Relaxed structures from a DFT study of C on Ga's site at the perfect screw dislocation in GaAs (F-43m)

They can include metastable forms and reference structures, such as a clean host or a free molecule. Learned potentials proposed many of the starting structures, and made any amorphous part.

The defect in the dipole's cell (As288CGa287, charge -1), relaxed in r2SCAN:
576
Lattice="21.2493 -19.6576 2.0034 20.655 19.6576 -2.0062 0 0 16.0337" pbc="T T T"
Ga 30.109 10.226 -0.97
As 27.778 9.461 -0.76
Ga 13.837 6.902 -0.679
As 13.838 9.357 -0.747
As 25.461 6.188 -0.57
Ga 16.155 10.183 -0.596
Ga 23.125 10.26 -0.568
As 16.152 12.636 -0.553
Ga 25.433 13.551 -0.589
As 18.511 6.124 -0.505
Ga 20.822 6.965 -0.49
As 20.811 9.42 -0.528
As 23.115 12.716 -0.502
Ga 18.46 13.476 -0.468
Ga 18.541 3.672 -0.364
As 18.436 15.929 -0.312
Ga 20.733 16.783 -0.286
Ga 33.742 0.366 -0.014
Ga 40.72 0.399 0.035
C 29.965 0.635 0.014
As 20.647 19.232 -0.015
Ga 5.786 0.482 0.119
As 25.765 -3.579 0.376
Ga 14.125 -2.955 0.383
As 5.686 2.923 0.39
Ga 28.123 -2.754 0.491
Ga 35.991 3.614 0.457
Ga 8.001 3.701 0.621
As 11.856 -3.884 0.695
As 33.676 2.767 0.655
As 8.008 6.168 0.732
As 30.404 -6.946 0.823
Ga 11.813 -6.301 0.776
Ga 31.289 6.926 0.904
As 10.333 9.413 0.978
As 31.291 9.39 0.98
As 9.462 -6.975 1.122
Ga 10.328 6.952 1.059
Ga 32.719 -6.153 1.165
As 32.709 -3.69 1.215
As 28.949 6.207 1.17
Ga 12.66 10.203 1.209
As 12.726 2.788 1.329
Ga 28.919 3.782 1.27
Ga 26.621 10.266 1.293
As 15.015 6.098 1.372
Ga 24.303 6.998 1.446
As 17.322 9.382 1.427
As 24.297 9.453 1.421
As 26.62 12.731 1.367
Ga 14.973 13.464 1.433
Ga 7.04 -2.771 1.534
Ga 15.029 3.64 1.518
As 21.991 6.156 1.522
Ga 17.331 6.927 1.474
Ga 19.635 10.22 1.477
As 19.622 12.674 1.533
Ga 21.932 13.515 1.527
As 4.74 -3.645 1.592
Ga 35.027 -2.921 1.58
As 26.634 2.916 1.567
As 10.712 -0.568 1.663
As 19.712 2.851 1.677
Ga 22.015 3.701 1.66
As 21.895 15.967 1.691
As 24.431 -0.381 1.943
Ga 12.947 0.372 1.918
Ga 26.731 0.461 1.913
As 17.513 -0.451 2.023
As 34.893 -0.494 1.974
Ga 2.271 0.436 2.015
Ga 19.81 0.404 1.968
Ga 37.206 0.361 2.025
As 6.955 -0.334 2.103
Ga 30.225 0.588 2.217
As 19.998 -16.809 2.308
Ga 22.301 -15.955 2.316
As 22.219 -3.679 2.277
Ga 17.575 -2.904 2.272
Ga 24.527 -2.821 2.317
As 22.28 -13.499 2.45
As 19.932 -6.982 2.439
Ga 22.245 -6.133 2.439
As 15.273 -3.754 2.403
As 37.155 2.803 2.416
Ga 4.528 3.734 2.411
Ga 17.622 -12.742 2.499
Ga 24.591 -12.659 2.518
As 17.621 -10.284 2.547
As 24.591 -10.201 2.544
Ga 19.935 -9.439 2.492
Ga 15.28 -6.21 2.54
As 15.306 -13.583 2.606
As 26.911 -6.901 2.594
As 29.289 -3.641 2.589
Ga 10.613 -2.916 2.615
Ga 26.903 -9.354 2.671
As 9.173 3.015 2.723
Ga 12.963 -9.491 2.762
As 12.97 -7.038 2.774
Ga 29.237 -6.094 2.766
Ga 32.462 3.637 2.768
As 32.475 6.1 2.847
Ga 30.116 10.228 3.039
Ga 9.074 0.609 3.071
As 30.136 2.894 3.131
As 11.52 6.117 3.133
As 33.906 -7.002 3.199
Ga 8.291 -6.107 3.192
Ga 31.6 -2.845 3.214
Ga 11.522 3.648 3.228
Ga 13.838 6.932 3.333
Ga 27.802 6.958 3.256
As 13.826 9.394 3.264
As 27.795 9.426 3.258
As 8.316 -3.634 3.367
As 25.471 6.184 3.44
Ga 16.148 10.2 3.413
Ga 23.121 10.252 3.441
Ga 25.427 13.543 3.411
As 18.503 6.115 3.502
Ga 20.816 6.958 3.517
As 20.807 9.414 3.479
As 16.136 12.654 3.454
As 23.112 12.708 3.504
Ga 18.447 13.489 3.544
As 36.203 -3.745 3.582
As 16.217 2.815 3.583
Ga 18.53 3.659 3.645
Ga 25.483 3.733 3.567
Ga 38.502 -2.905 3.707
Ga 3.54 -2.836 3.657
As 23.186 2.885 3.68
As 18.413 15.943 3.699
Ga 20.714 16.79 3.729
As 28.074 -0.285 3.835
As 31.444 -0.552 3.947
Ga 23.298 0.434 3.942
As 38.431 -0.457 3.978
As 3.38 -0.396 4.001
As 21.001 -0.419 3.982
Ga 16.27 0.374 3.964
Ga 40.723 0.397 4.022
As 20.622 19.239 4.012
As 13.94 -0.482 4.069
Ga 33.726 0.274 4.084
Ga 5.648 0.44 4.083
As 23.475 -16.771 4.296
Ga 18.809 -16.005 4.346
As 18.749 -3.723 4.287
Ga 21.052 -2.869 4.253
Ga 18.767 -6.178 4.437
As 25.723 -3.625 4.373
Ga 14.08 -2.928 4.388
Ga 28.027 -2.711 4.408
As 5.706 2.909 4.399
As 18.793 -13.546 4.483
As 25.76 -13.469 4.528
Ga 21.106 -12.698 4.463
As 21.104 -10.24 4.499
Ga 23.42 -9.393 4.532
As 16.457 -7.022 4.529
As 23.419 -6.935 4.468
Ga 35.934 3.604 4.482
Ga 16.456 -9.478 4.569
Ga 25.736 -6.082 4.554
Ga 14.142 -12.768 4.659
Ga 28.073 -12.642 4.696
As 14.145 -10.314 4.718
As 28.078 -10.189 4.699
As 11.747 -3.668 4.68
As 33.635 2.736 4.664
Ga 7.994 3.839 4.68
As 30.414 -6.942 4.838
Ga 11.761 -6.156 4.775
As 7.986 6.262 4.754
Ga 30.403 -9.396 4.928
Ga 31.288 6.916 4.918
As 10.336 9.429 4.986
As 31.289 9.382 4.989
As 9.454 -6.961 5.136
Ga 10.331 6.971 5.065
Ga 32.752 -6.203 5.188
As 32.761 -3.786 5.243
As 28.985 6.074 5.202
Ga 12.658 10.219 5.244
Ga 28.987 3.574 5.313
Ga 26.614 10.267 5.287
As 12.72 2.738 5.368
As 15.009 6.084 5.378
As 17.32 9.38 5.431
As 24.296 9.445 5.426
As 26.606 12.724 5.371
Ga 7.058 -2.812 5.507
Ga 15.027 3.617 5.534
As 21.99 6.153 5.526
Ga 17.327 6.921 5.482
Ga 24.302 6.988 5.452
Ga 19.635 10.22 5.483
As 19.624 12.677 5.536
Ga 14.97 13.465 5.458
Ga 21.937 13.52 5.532
As 4.745 -3.66 5.591
Ga 35.039 -2.926 5.602
As 26.646 2.889 5.564
Ga 9.038 0.558 5.679
As 19.712 2.849 5.679
Ga 22.015 3.698 5.661
As 21.903 15.976 5.691
Ga 26.803 0.441 5.804
Ga 19.802 0.399 5.93
As 17.513 -0.46 5.963
As 35.033 -0.493 5.998
As 6.829 -0.39 6.033
As 24.472 -0.385 5.975
Ga 37.289 0.354 6.032
Ga 12.856 0.331 6.133
Ga 2.264 0.435 6.062
As 19.996 -16.811 6.312
Ga 22.298 -15.962 6.32
As 22.219 -3.682 6.292
Ga 17.567 -2.908 6.263
Ga 24.527 -2.827 6.319
Ga 22.242 -6.137 6.45
As 15.267 -3.762 6.382
As 37.169 2.8 6.409
Ga 4.524 3.731 6.393
As 22.283 -13.504 6.455
Ga 17.616 -12.745 6.513
Ga 24.594 -12.658 6.527
Ga 19.933 -9.441 6.505
As 19.929 -6.983 6.453
Ga 15.279 -6.217 6.534
As 15.303 -13.587 6.625
As 17.619 -10.284 6.561
As 24.592 -10.202 6.551
As 26.913 -6.91 6.596
As 29.256 -3.601 6.559
Ga 12.959 -9.491 6.739
Ga 26.911 -9.367 6.674
As 12.961 -7.034 6.723
As 9.168 2.874 6.654
Ga 29.232 -6.056 6.762
Ga 10.612 -3.017 6.827
Ga 32.425 3.596 6.802
As 32.46 6.077 6.863
As 31.702 -0.461 7.022
Ga 30.111 10.221 7.045
As 10.699 -0.59 7.084
As 11.505 6.112 7.134
Ga 8.272 -6.117 7.209
Ga 31.585 -2.858 7.172
Ga 11.478 3.648 7.202
Ga 27.792 6.975 7.216
As 27.786 9.432 7.244
As 33.899 -6.985 7.256
As 30.12 2.811 7.344
Ga 13.834 6.91 7.337
As 13.833 9.368 7.27
As 8.274 -3.657 7.404
As 25.474 6.167 7.439
Ga 16.151 10.189 7.422
Ga 23.128 10.258 7.445
Ga 25.436 13.545 7.423
As 18.513 6.123 7.508
Ga 20.825 6.962 7.524
As 20.813 9.418 7.485
As 16.145 12.642 7.463
As 23.116 12.715 7.511
As 36.196 -3.746 7.615
As 16.243 2.817 7.597
Ga 25.495 3.71 7.578
Ga 18.454 13.482 7.552
Ga 38.491 -2.902 7.735
Ga 3.554 -2.83 7.658
As 23.183 2.883 7.681
Ga 18.543 3.669 7.651
As 18.425 15.935 7.706
Ga 20.725 16.786 7.733
Ga 23.242 0.432 7.921
As 38.41 -0.455 8.033
As 3.474 -0.385 8.017
As 20.943 -0.421 7.98
As 27.81 -0.384 7.959
Ga 16.443 0.38 7.967
As 20.633 19.235 8.006
As 14.197 -0.504 8.056
Ga 33.743 0.276 8.051
Ga 40.697 0.397 8.055
Ga 5.78 0.482 8.136
As 23.467 -16.769 8.308
Ga 18.81 -15.999 8.35
As 18.727 -3.72 8.293
Ga 21.031 -2.87 8.255
Ga 18.753 -6.176 8.445
As 25.702 -3.655 8.386
Ga 14.128 -2.955 8.399
Ga 30.043 0.477 8.421
As 5.684 2.924 8.406
As 18.8 -13.543 8.489
As 25.761 -13.469 8.54
Ga 21.11 -12.7 8.467
As 21.106 -10.244 8.506
Ga 23.419 -9.401 8.54
As 16.441 -7.017 8.539
As 23.412 -6.947 8.478
Ga 28.015 -2.801 8.452
Ga 35.964 3.61 8.472
Ga 16.444 -9.475 8.578
Ga 25.726 -6.105 8.557
Ga 7.999 3.702 8.638
Ga 14.122 -12.758 8.666
Ga 28.069 -12.622 8.74
As 14.124 -10.291 8.727
As 28.076 -10.172 8.725
As 11.857 -3.884 8.711
As 33.673 2.736 8.664
As 8.007 6.169 8.748
As 30.405 -6.924 8.841
Ga 11.813 -6.301 8.792
Ga 30.407 -9.387 8.939
Ga 31.294 6.943 8.922
As 10.334 9.414 8.992
As 31.294 9.404 9.002
As 9.463 -6.978 9.137
Ga 10.327 6.953 9.075
Ga 32.712 -6.119 9.222
As 28.945 6.247 9.222
Ga 12.661 10.201 9.235
As 32.691 -3.648 9.305
As 12.727 2.786 9.344
Ga 28.95 3.827 9.277
Ga 26.628 10.252 9.299
As 15.017 6.094 9.383
As 17.325 9.379 9.439
As 24.301 9.448 9.431
As 26.623 12.721 9.377
Ga 7.041 -2.773 9.547
Ga 15.031 3.636 9.531
As 21.997 6.151 9.535
Ga 17.333 6.924 9.487
Ga 24.311 6.992 9.451
Ga 19.638 10.217 9.49
As 19.627 12.672 9.544
Ga 14.978 13.454 9.462
Ga 21.935 13.513 9.54
As 4.742 -3.65 9.604
Ga 35.017 -2.929 9.629
As 26.662 2.907 9.581
As 10.716 -0.569 9.679
As 19.716 2.849 9.692
Ga 22.02 3.694 9.67
As 21.899 15.966 9.702
Ga 12.951 0.37 9.933
Ga 26.6 0.438 9.883
As 17.52 -0.45 10.041
As 34.923 -0.494 10.041
As 24.337 -0.398 9.988
Ga 2.261 0.436 10.034
Ga 19.82 0.403 9.986
As 6.956 -0.336 10.116
Ga 37.221 0.37 10.077
As 19.993 -16.808 10.32
Ga 22.297 -15.956 10.332
As 22.197 -3.691 10.295
Ga 17.58 -2.903 10.29
Ga 24.498 -2.838 10.322
As 15.276 -3.751 10.421
As 37.164 2.815 10.425
Ga 4.527 3.732 10.428
As 22.278 -13.5 10.466
Ga 17.621 -12.743 10.517
Ga 24.59 -12.66 10.535
Ga 19.932 -9.443 10.509
As 19.923 -6.987 10.457
Ga 22.233 -6.143 10.455
As 15.31 -13.582 10.62
As 17.62 -10.284 10.564
As 24.591 -10.201 10.561
As 26.91 -6.898 10.61
Ga 15.283 -6.206 10.557
As 29.258 -3.613 10.6
Ga 10.614 -2.918 10.631
Ga 26.905 -9.352 10.69
As 9.173 3.013 10.738
Ga 12.967 -9.481 10.781
As 12.973 -7.029 10.793
Ga 29.24 -6.079 10.786
Ga 32.481 3.638 10.76
Ga 29.984 0.623 10.942
As 32.474 6.102 10.865
Ga 9.075 0.607 11.085
As 11.522 6.111 11.147
Ga 30.116 10.235 11.059
As 33.908 -7.001 11.234
Ga 8.292 -6.109 11.206
Ga 11.522 3.644 11.242
As 30.123 3.023 11.252
Ga 13.843 6.918 11.347
Ga 27.791 6.983 11.29
As 13.836 9.376 11.276
As 27.79 9.445 11.288
As 8.317 -3.636 11.381
Ga 31.544 -2.861 11.351
Ga 16.156 10.188 11.429
Ga 25.431 13.54 11.421
As 18.505 6.113 11.515
As 25.467 6.19 11.457
Ga 20.818 6.956 11.528
As 20.81 9.412 11.492
Ga 23.124 10.25 11.453
As 16.151 12.641 11.47
As 23.115 12.705 11.516
As 36.209 -3.753 11.615
As 16.218 2.813 11.598
Ga 25.484 3.739 11.559
Ga 18.46 13.481 11.559
Ga 38.507 -2.906 11.736
Ga 3.544 -2.838 11.669
As 23.187 2.888 11.699
Ga 18.531 3.657 11.659
As 18.431 15.934 11.713
Ga 20.729 16.788 11.743
As 27.878 -0.324 11.881
As 38.431 -0.456 12.027
As 3.382 -0.398 12.013
As 20.992 -0.418 12.022
Ga 16.272 0.373 11.981
Ga 23.281 0.442 11.996
As 20.641 19.236 12.03
As 13.943 -0.482 12.086
Ga 33.83 0.339 12.137
Ga 5.65 0.438 12.096
Ga 40.726 0.397 12.055
As 23.472 -16.771 12.312
As 18.748 -3.723 12.31
Ga 21.051 -2.868 12.278
Ga 18.817 -16 12.361
As 25.683 -3.636 12.392
Ga 14.082 -2.928 12.406
Ga 27.978 -2.757 12.43
As 31.562 -0.527 12.364
As 5.705 2.907 12.415
As 18.797 -13.542 12.5
As 25.759 -13.47 12.546
Ga 21.109 -12.697 12.48
As 21.103 -10.24 12.517
Ga 23.418 -9.396 12.549
As 16.457 -7.021 12.548
As 23.41 -6.939 12.486
Ga 18.767 -6.177 12.457
Ga 35.977 3.623 12.492
Ga 16.458 -9.476 12.585
Ga 25.726 -6.093 12.568
Ga 14.142 -12.765 12.667
Ga 28.073 -12.644 12.714
As 14.147 -10.312 12.736
As 28.077 -10.191 12.718
As 11.748 -3.666 12.698
As 33.669 2.766 12.667
Ga 7.994 3.835 12.696
Ga 11.761 -6.153 12.794
As 7.985 6.257 12.771
Ga 30.404 -9.406 12.945
As 30.413 -6.95 12.856
Ga 31.279 6.919 12.932
As 10.339 9.416 13.001
As 31.288 9.384 13.009
Ga 10.332 6.96 13.08
As 9.454 -6.956 13.156
Ga 32.748 -6.226 13.229
As 32.758 -3.789 13.318
Ga 28.962 3.633 13.347
As 28.967 6.122 13.266
Ga 12.667 10.187 13.254
Ga 26.607 10.283 13.31
As 12.72 2.737 13.384
As 15.011 6.077 13.394
As 17.325 9.374 13.448
As 24.292 9.449 13.444
As 26.603 12.736 13.392
Ga 7.061 -2.813 13.522
As 21.984 6.158 13.544
Ga 17.329 6.916 13.498
Ga 24.294 6.994 13.468
Ga 19.64 10.215 13.498
Ga 14.985 13.446 13.471
Ga 21.944 13.516 13.547
As 4.748 -3.662 13.603
Ga 35.052 -2.95 13.638
As 26.629 2.941 13.587
Ga 15.028 3.612 13.551
As 19.632 12.671 13.552
Ga 9.038 0.556 13.693
As 19.709 2.851 13.697
Ga 22.011 3.704 13.677
As 21.912 15.972 13.707
Ga 26.811 0.517 13.883
As 17.507 -0.459 13.987
As 6.83 -0.391 14.047
As 24.5 -0.365 14.032
Ga 19.792 0.401 13.962
As 35.028 -0.508 14.051
Ga 12.854 0.331 14.149
Ga 2.277 0.436 14.077
Ga 37.301 0.364 14.089
As 20.001 -16.809 14.328
Ga 22.303 -15.961 14.338
As 22.228 -3.671 14.318
Ga 17.566 -2.909 14.285
As 15.266 -3.763 14.402
Ga 24.537 -2.808 14.357
As 37.183 2.808 14.43
Ga 4.526 3.73 14.41
As 22.284 -13.504 14.473
Ga 17.624 -12.738 14.53
Ga 24.595 -12.659 14.545
Ga 19.938 -9.435 14.523
As 19.935 -6.977 14.472
Ga 22.249 -6.127 14.472
As 15.308 -13.577 14.638
As 17.623 -10.279 14.578
As 24.589 -10.203 14.569
As 26.902 -6.916 14.612
Ga 15.278 -6.218 14.553
As 29.199 -3.642 14.57
Ga 26.907 -9.375 14.694
As 12.96 -7.035 14.742
As 9.168 2.872 14.671
Ga 12.959 -9.492 14.756
Ga 29.223 -6.103 14.787
Ga 10.611 -3.016 14.845
Ga 32.422 3.522 14.797
As 32.421 6.022 14.874
As 10.698 -0.59 15.101
As 31.441 -0.383 15.111
Ga 8.271 -6.112 15.228
Ga 31.481 -2.908 15.201
Ga 11.478 3.646 15.219
As 11.506 6.108 15.152
Ga 27.77 7.015 15.249
As 33.92 -7.024 15.263
As 8.273 -3.654 15.422
As 30.065 2.624 15.382
As 36.222 -3.763 15.63
As 16.241 2.819 15.616
Ga 25.471 3.735 15.603
Ga 38.516 -2.912 15.745
Ga 3.561 -2.831 15.673
As 23.171 2.889 15.701
As 3.484 -0.386 16.032
As 20.949 -0.417 16.006
As 28.1 -0.226 15.953
Ga 16.434 0.382 15.987
Ga 23.248 0.439 15.962
As 14.191 -0.503 16.074
As 38.441 -0.466 16.053
As 23.47 -16.77 16.326
As 18.728 -3.721 16.313
Ga 21.033 -2.867 16.279
Ga 18.83 -15.994 16.369
As 18.807 -13.538 16.507
Ga 21.118 -12.691 16.485
As 21.117 -10.231 16.524
As 23.439 -6.916 16.496
Ga 18.752 -6.179 16.464
As 25.762 -13.471 16.557
Ga 16.436 -9.489 16.595
Ga 23.432 -9.38 16.558
As 16.437 -7.026 16.557
Ga 25.762 -6.058 16.579
Ga 14.103 -12.794 16.681
As 14.111 -10.317 16.743
As 28.075 -10.179 16.741
Ga 28.069 -12.627 16.757
Ga 30.409 -9.405 16.953
